Relaxed crystal structures

Ba9Ca3La4Fe8O30 (P1), relaxed in r2SCAN+U:
{"group": "P1", "cell": {"a": 6.98, "b": 11.68, "c": 11.692, "alpha": 119.92, "beta": 90.1, "gamma": 89.92}, "sites": [["Ba", "1a", 0, 0, 0], ["Ba", "1a", 0.001, 0.5261, 0.5285], ["Ba", "1a", 0.3073, 0.845, 0.6868], ["Ba", "1a", 0.4798, 0.8412, 0.1767], ["Ba", "1a", 0.4815, 0.3434, 0.6849], ["Ba", "1a", 0.4835, 0.3402, 0.1737], ["Ba", "1a", 0.7995, 0.5031, 0.0075], ["Ba", "1a", 0.817, 0.1766, 0.3469], ["Ba", "1a", 0.9962, 0.0063, 0.524], ["Ca", "1a", 0.1677, 0.6555, 0.8689], ["Ca", "1a", 0.3134, 0.1764, 0.3479], ["Ca", "1a", 0.6604, 0.1353, 0.8276], ["La", "1a", 0.1553, 0.2203, 0.8696], ["La", "1a", 0.1546, 0.6538, 0.3022], ["La", "1a", 0.6572, 0.6977, 0.8265], ["La", "1a", 0.655, 0.6983, 0.3921], ["Fe", "1a", 0.3451, 0.5109, 0.0103], ["Fe", "1a", 0.4817, 0.5277, 0.5247], ["Fe", "1a", 0.4856, 0.0011, 0.5274], ["Fe", "1a", 0.4866, 0.9999, 0.9927], ["Fe", "1a", 0.8463, 0.8478, 0.6853], ["Fe", "1a", 0.986, 0.3491, 0.172], ["Fe", "1a", 0.9886, 0.353, 0.6994], ["Fe", "1a", 0.9888, 0.8248, 0.1696], ["O", "1a", -0.0017, 0.0073, 0.7634], ["O", "1a", 0.108, 0.2675, 0.2534], ["O", "1a", 0.1071, 0.2693, 0.5348], ["O", "1a", 0.1105, 0.9882, 0.2537], ["O", "1a", 0.1573, 0.4252, 0.1004], ["O", "1a", 0.1586, 0.4301, 0.8468], ["O", "1a", 0.1588, 0.678, 0.0951], ["O", "1a", 0.3409, 0.1099, 0.6758], ["O", "1a", 0.3436, 0.1093, 0.9513], ["O", "1a", 0.346, 0.5741, 0.6787], ["O", "1a", 0.3483, 0.5731, 0.4134], ["O", "1a", 0.3509, 0.845, 0.4152], ["O", "1a", 0.3504, 0.8451, 0.9477], ["O", "1a", 0.4854, 0.343, 0.9303], ["O", "1a", 0.487, 0.5938, 0.1811], ["O", "1a", 0.4953, 0.593, 0.9317], ["O", "1a", 0.5517, 0.0879, 0.1694], ["O", "1a", 0.5574, 0.0861, 0.4372], ["O", "1a", 0.5501, 0.3522, 0.4355], ["O", "1a", 0.6635, 0.6698, 0.5936], ["O", "1a", 0.665, 0.9302, 0.8497], ["O", "1a", 0.6657, 0.9298, 0.5977], ["O", "1a", 0.8367, 0.4974, 0.7303], ["O", "1a", 0.8352, 0.7969, 0.0277], ["O", "1a", 0.846, 0.2373, 0.0208], ["O", "1a", 0.8485, 0.5024, 0.2876], ["O", "1a", 0.852, 0.239, 0.7394], ["O", "1a", 0.8538, 0.7873, 0.2868], ["O", "1a", 0.9876, 0.7592, 0.7656], ["O", "1a", 0.9898, 0.7599, 0.5153]]}

Bi2FeGaO6 (P1), relaxed in r2SCAN+U:
{"group": "P1", "cell": {"a": 3.812, "b": 5.996, "c": 6.049, "alpha": 75.39, "beta": 87.4, "gamma": 87.63}, "sites": [["Bi", "1a", 0, 0, 0], ["Bi", "1a", -0.0484, 0.5078, 0.5097], ["Fe", "1a", 0.5426, 0.5333, 0.0449], ["Ga", "1a", 0.5437, 0.0289, 0.5475], ["O", "1a", 0.045, 0.0831, 0.6183], ["O", "1a", 0.0405, 0.6065, 0.1033], ["O", "1a", 0.5599, 0.3389, 0.3614], ["O", "1a", 0.5432, 0.8669, 0.8722], ["O", "1a", 0.5854, 0.8196, 0.3734], ["O", "1a", 0.5921, 0.3548, 0.8374]]}

Bi2FeGaO6 (R3), relaxed in r2SCAN+U:
{"group": "R3", "cell": {"a": 5.562, "c": 13.856}, "sites": [["Bi", "3a", 0, 0, 0], ["Bi", "3a", 0, 0, 0.4988], ["Fe", "3a", 0, 0, 0.2222], ["Ga", "3a", 0, 0, 0.7203], ["O", "9b", 0.4477, 0.021, 0.953], ["O", "9b", 0.985, 0.5563, 0.4513]]}

LaBi4Fe5O15 (P1), relaxed in r2SCAN+U:
{"group": "P1", "cell": {"a": 5.581, "b": 5.618, "c": 23.054, "alpha": 83.11, "beta": 89.95, "gamma": 60.25}, "sites": [["La", "1a", -0.005, 0.0124, 0], ["La", "1a", 0.3921, 0.2178, 0.1974], ["Bi", "1a", 0.1249, 0.759, 0.3022], ["Bi", "1a", 0.2207, 0.555, 0.6015], ["Bi", "1a", 0.3164, 0.3595, 0.9023], ["Bi", "1a", 0.5235, 0.9552, 0.5014], ["Bi", "1a", 0.6234, 0.7539, 0.8025], ["Bi", "1a", 0.7186, 0.5631, 0.103], ["Bi", "1a", 0.822, 0.3551, 0.401], ["Bi", "1a", 0.9228, 0.1555, 0.7014], ["Fe", "1a", 0.0378, 0.9291, 0.1471], ["Fe", "1a", 0.1339, 0.7336, 0.4463], ["Fe", "1a", 0.2323, 0.5342, 0.7465], ["Fe", "1a", 0.3264, 0.348, 0.0456], ["Fe", "1a", 0.4329, 0.1308, 0.3456], ["Fe", "1a", 0.5328, 0.9335, 0.6465], ["Fe", "1a", 0.635, 0.7318, 0.9475], ["Fe", "1a", 0.7267, 0.5525, 0.2464], ["Fe", "1a", 0.8323, 0.3336, 0.5462], ["Fe", "1a", 0.9318, 0.133, 0.846], ["O", "1a", 0.0149, 0.5396, 0.9809], ["O", "1a", 0.0325, 0.3952, 0.3081], ["O", "1a", 0.0698, 0.4011, 0.8091], ["O", "1a", 0.1006, 0.6617, 0.0929], ["O", "1a", 0.1235, 0.1652, 0.0819], ["O", "1a", 0.1273, 0.8818, 0.7893], ["O", "1a", 0.2099, 0.1753, 0.5816], ["O", "1a", 0.2252, 0.005, 0.9096], ["O", "1a", 0.2711, -0.0004, 0.4087], ["O", "1a", 0.2895, 0.2821, 0.6895], ["O", "1a", 0.3118, 0.7756, 0.6814], ["O", "1a", 0.3273, 0.482, 0.3891], ["O", "1a", 0.4195, 0.7478, 0.1797], ["O", "1a", 0.4289, 0.5998, 0.5088], ["O", "1a", 0.4918, 0.8772, 0.2897], ["O", "1a", 0.4863, 0.5787, 0.0076], ["O", "1a", 0.5116, 0.3759, 0.2802], ["O", "1a", 0.5327, 0.0741, 0.99], ["O", "1a", 0.6102, 0.3757, 0.7818], ["O", "1a", 0.6351, 0.1952, 0.1079], ["O", "1a", 0.6704, 0.1995, 0.6088], ["O", "1a", 0.6933, 0.4761, 0.8905], ["O", "1a", 0.7216, 0.9702, 0.8832], ["O", "1a", 0.7266, 0.6815, 0.5895], ["O", "1a", 0.81, 0.9768, 0.3813], ["O", "1a", 0.8263, 0.8005, 0.7094], ["O", "1a", 0.8907, 0.082, 0.4892], ["O", "1a", 0.8968, 0.7751, 0.2086], ["O", "1a", 0.9136, 0.5759, 0.4815], ["O", "1a", 0.929, 0.2787, 0.1891]]}

FeIn3Ti2O10 (P21), relaxed in r2SCAN+U:
{"group": "P2_1", "cell": {"a": 5.925, "b": 10.119, "c": 6.411, "beta": 107.94}, "sites": [["Fe", "2a", 0.1901, 0, 0.493], ["In", "2a", 0.2289, 0.823, 0.9968], ["In", "2a", 0.2489, 0.153, 0.0027], ["In", "2a", 0.2712, 0.4882, 0.005], ["Ti", "2a", 0.2572, 0.6575, 0.5006], ["Ti", "2a", 0.303, 0.3101, 0.5093], ["O", "2a", 0.0531, 0.1985, 0.5031], ["O", "2a", 0.1061, 0.9881, 0.1641], ["O", "2a", 0.1411, 0.6559, 0.1689], ["O", "2a", 0.1431, 0.4727, 0.5005], ["O", "2a", 0.168, 0.32, 0.1714], ["O", "2a", 0.3359, 0.9888, 0.8323], ["O", "2a", 0.3601, 0.6562, 0.8321], ["O", "2a", 0.374, 0.8381, 0.4965], ["O", "2a", 0.3886, 0.3202, 0.8311], ["O", "2a", 0.4372, 0.1208, 0.494]]}
